Relaxed structures: NaGeP

Films of NaGeP were cut with (10-10) or (11-20) faces. Each has the bulk's composition, and bare surfaces. Indices refer to the conventional cell of the ordered crystal (P63mc). The in-plane lattice was held at the bulk's, and all atoms relaxed.

The (10-10) surface of NaGeP (P63mc), 12.5 Å film, relaxed in HSE06:
24
Lattice="3.6326 0 0 0 11.3807 0 0 0 24.4878" pbc="T T F"
Na 0 6.074 5.947
P 0 8.769 6.45
Ge 1.816 3.988 7.202
Ge 1.816 7.904 7.655
Na 0 11.027 8.168
P 0 2.969 8.254
P 1.816 9.123 9.741
Na 1.816 5.797 9.78
Ge 0 2.258 10.591
Ge 0 8.059 10.87
P 1.816 3.527 11.502
Na 1.816 11.273 11.657
Na 0 5.583 12.831
P 0 9.217 12.986
Ge 1.816 2.369 13.618
Ge 1.816 7.949 13.897
Na 0 0.106 14.708
P 0 3.432 14.747
P 1.816 8.659 16.234
Na 1.816 5.336 16.32
Ge 0 2.214 16.833
Ge 0 9.678 17.286
P 1.816 3.079 18.038
Na 1.816 0.383 18.541

The (10-10) surface of NaGeP (P63mc), 12.5 Å film, relaxed in PBEsol:
24
Lattice="3.6178 0 0 0 11.3196 0 0 0 24.4878" pbc="T T F"
Na 0 6.002 6.09
P 0 8.748 6.416
Ge 1.809 3.88 7.266
Ge 1.809 7.929 7.654
Na 0 11.018 8.155
P 0 2.824 8.303
P 1.809 9.137 9.734
Na 1.809 5.783 9.751
Ge 0 2.212 10.658
Ge 0 8.042 10.856
P 1.809 3.531 11.509
Na 1.809 11.225 11.695
Na 0 5.566 12.793
P 0 9.191 12.979
Ge 1.809 2.382 13.632
Ge 1.809 7.872 13.83
Na 0 0.123 14.737
P 0 3.477 14.754
P 1.809 8.484 16.185
Na 1.809 5.359 16.333
Ge 0 2.269 16.834
Ge 0 9.54 17.222
P 1.809 3.089 18.072
Na 1.809 0.342 18.398

The (10-10) surface of NaGeP (P63mc), 12.5 Å film, relaxed in r2SCAN:
24
Lattice="3.6437 0 0 0 11.2642 0 0 0 24.4878" pbc="T T F"
Na 0 5.985 5.959
P 0 8.706 6.41
Ge 1.822 3.94 7.206
Ge 1.822 7.851 7.612
Na 0 10.959 8.176
P 0 2.923 8.263
Na 1.822 5.722 9.745
P 1.822 9.038 9.717
Ge 0 2.218 10.597
Ge 0 7.961 10.84
P 1.822 3.481 11.524
Na 1.822 11.156 11.672
Na 0 5.524 12.816
P 0 9.113 12.963
Ge 1.822 2.329 13.648
Ge 1.822 7.85 13.891
Na 0 0.09 14.743
P 0 3.406 14.77
P 1.822 8.555 16.225
Na 1.822 5.327 16.312
Ge 0 2.219 16.876
Ge 0 9.572 17.282
P 1.822 3.074 18.078
Na 1.822 0.353 18.529

The (10-10) surface of NaGeP (P63mc), 12.5 Å film, relaxed in r2SCAN+rVV10:
24
Lattice="3.6324 0 0 0 11.1875 0 0 0 24.4878" pbc="T T F"
Na 0 5.931 5.867
P 0 8.616 6.426
Ge 1.816 3.991 7.224
Ge 1.816 7.746 7.625
Na 0 10.886 8.18
P 0 2.947 8.264
P 1.816 8.962 9.712
Na 1.816 5.668 9.776
Ge 0 2.213 10.588
Ge 0 7.891 10.842
P 1.816 3.462 11.537
Na 1.816 11.082 11.657
Na 0 5.489 12.831
P 0 9.055 12.951
Ge 1.816 2.298 13.646
Ge 1.816 7.807 13.9
Na 0 0.075 14.712
P 0 3.368 14.776
P 1.816 8.541 16.224
Na 1.816 5.292 16.308
Ge 0 2.152 16.863
Ge 0 9.585 17.264
P 1.816 3.022 18.061
Na 1.816 0.337 18.621

The (11-20) surface of NaGeP (P63mc), 10.9 Å film, relaxed in HSE06:
36
Lattice="11.3807 0 0 0 6.2919 0 0 0 22.0443" pbc="T T F"
Na 0.112 0.782 6.379
Na 5.802 5.51 6.379
P 3.496 0.963 6.494
P 9.187 5.329 6.494
Ge 2.283 2.81 7.032
Ge 7.973 3.481 7.032
P 9.367 2.029 8.227
Na 5.571 2.069 8.229
Na 11.262 4.223 8.229
P 3.677 4.263 8.227
Ge 8.061 0.039 8.354
Ge 2.371 6.253 8.354
Ge 2.446 3.134 10.048
Ge 8.137 3.158 10.048
Na 0.052 1.059 10.105
Na 5.742 5.233 10.105
P 3.58 1.02 10.159
P 9.271 5.272 10.159
Na 5.742 2.087 11.939
P 9.271 2.126 11.885
Na 0.052 4.205 11.939
P 3.58 4.166 11.885
Ge 8.137 0.012 11.997
Ge 2.446 6.28 11.997
Ge 2.371 3.107 13.691
Ge 8.061 3.185 13.691
P 3.677 1.117 13.817
Na 11.262 1.077 13.816
Na 5.571 5.215 13.816
P 9.367 5.174 13.817
Ge 7.973 0.335 15.012
Ge 2.283 5.956 15.012
P 9.187 2.183 15.55
P 3.496 4.109 15.55
Na 5.802 2.364 15.665
Na 0.112 3.928 15.665

The (11-20) surface of NaGeP (P63mc), 10.9 Å film, relaxed in PBEsol:
36
Lattice="11.3196 0 0 0 6.2661 0 0 0 22.0443" pbc="T T F"
Na 0.126 0.775 6.378
Na 5.786 5.491 6.378
P 3.456 0.949 6.529
P 9.116 5.317 6.529
Ge 2.246 2.806 7.098
Ge 7.906 3.46 7.098
P 9.349 1.999 8.227
Na 5.531 2.053 8.249
Na 11.19 4.213 8.249
P 3.689 4.267 8.227
Ge 7.999 0.045 8.391
Ge 2.34 6.222 8.391
Ge 2.434 3.127 10.024
Ge 8.094 3.139 10.024
Na 0.064 1.059 10.116
Na 5.724 5.207 10.116
P 3.575 1.019 10.175
P 9.235 5.247 10.175
Na 5.724 2.074 11.928
P 9.235 2.114 11.87
Na 0.064 4.192 11.928
P 3.575 4.152 11.87
Ge 8.094 0.006 12.02
Ge 2.434 6.26 12.02
Ge 2.34 3.089 13.654
Ge 7.999 3.178 13.654
P 3.689 1.134 13.818
Na 11.19 1.08 13.795
P 9.349 5.133 13.818
Na 5.531 5.186 13.795
Ge 7.906 0.327 14.947
Ge 2.246 5.939 14.947
P 9.116 2.184 15.516
P 3.456 4.082 15.516
Na 5.786 2.358 15.667
Na 0.126 3.908 15.667

The (11-20) surface of NaGeP (P63mc), 10.9 Å film, relaxed in r2SCAN:
36
Lattice="11.2642 0 0 0 6.3111 0 0 0 22.0443" pbc="T T F"
Na 0.126 0.785 6.347
Na 5.758 5.527 6.347
P 3.448 0.977 6.497
P 9.08 5.335 6.497
Ge 2.242 2.835 7.034
Ge 7.874 3.476 7.034
P 9.288 2.032 8.219
Na 5.514 2.07 8.232
Na 11.146 4.242 8.232
P 3.656 4.28 8.219
Ge 7.969 0.045 8.35
Ge 2.337 6.266 8.35
Ge 2.416 3.144 10.034
Ge 8.048 3.167 10.034
Na 0.06 1.06 10.106
Na 5.692 5.251 10.106
P 3.547 1.025 10.162
P 9.179 5.286 10.162
Na 5.692 2.096 11.939
P 9.179 2.13 11.882
Na 0.06 4.215 11.939
P 3.547 4.181 11.882
Ge 8.048 0.012 12.011
Ge 2.416 6.299 12.011
Ge 2.337 3.11 13.695
Ge 7.969 3.201 13.695
P 3.656 1.124 13.825
Na 11.146 1.086 13.813
Na 5.514 5.225 13.813
P 9.288 5.187 13.825
Ge 7.874 0.321 15.01
Ge 2.242 5.99 15.01
P 9.08 2.179 15.548
P 3.448 4.132 15.548
Na 5.758 2.371 15.698
Na 0.126 3.94 15.698

The (11-20) surface of NaGeP (P63mc), 10.9 Å film, relaxed in r2SCAN+rVV10:
36
Lattice="11.1875 0 0 0 6.2915 0 0 0 22.0443" pbc="T T F"
Na 0.141 0.77 6.331
Na 5.734 5.522 6.331
P 3.407 0.972 6.499
P 9 5.32 6.499
Ge 2.22 2.843 7.046
Ge 7.814 3.448 7.046
P 9.245 2.017 8.225
Na 5.468 2.051 8.239
Na 11.062 4.24 8.239
P 3.651 4.275 8.225
Ge 7.908 0.048 8.365
Ge 2.314 6.244 8.365
Ge 2.395 3.142 10.027
Ge 7.989 3.15 10.027
Na 0.066 1.055 10.117
Na 5.66 5.236 10.117
P 3.525 1.027 10.169
P 9.119 5.264 10.169
Na 5.66 2.09 11.928
P 9.119 2.118 11.875
Na 0.066 4.201 11.928
P 3.525 4.173 11.875
Ge 7.989 0.004 12.018
Ge 2.395 6.287 12.018
Ge 2.314 3.098 13.679
Ge 7.908 3.193 13.679
P 3.651 1.129 13.82
Na 11.062 1.095 13.805
Na 5.468 5.197 13.805
P 9.245 5.162 13.82
Ge 7.814 0.302 14.999
Ge 2.22 5.989 14.999
P 9 2.174 15.546
P 3.407 4.117 15.546
Na 5.734 2.376 15.713
Na 0.141 3.915 15.713
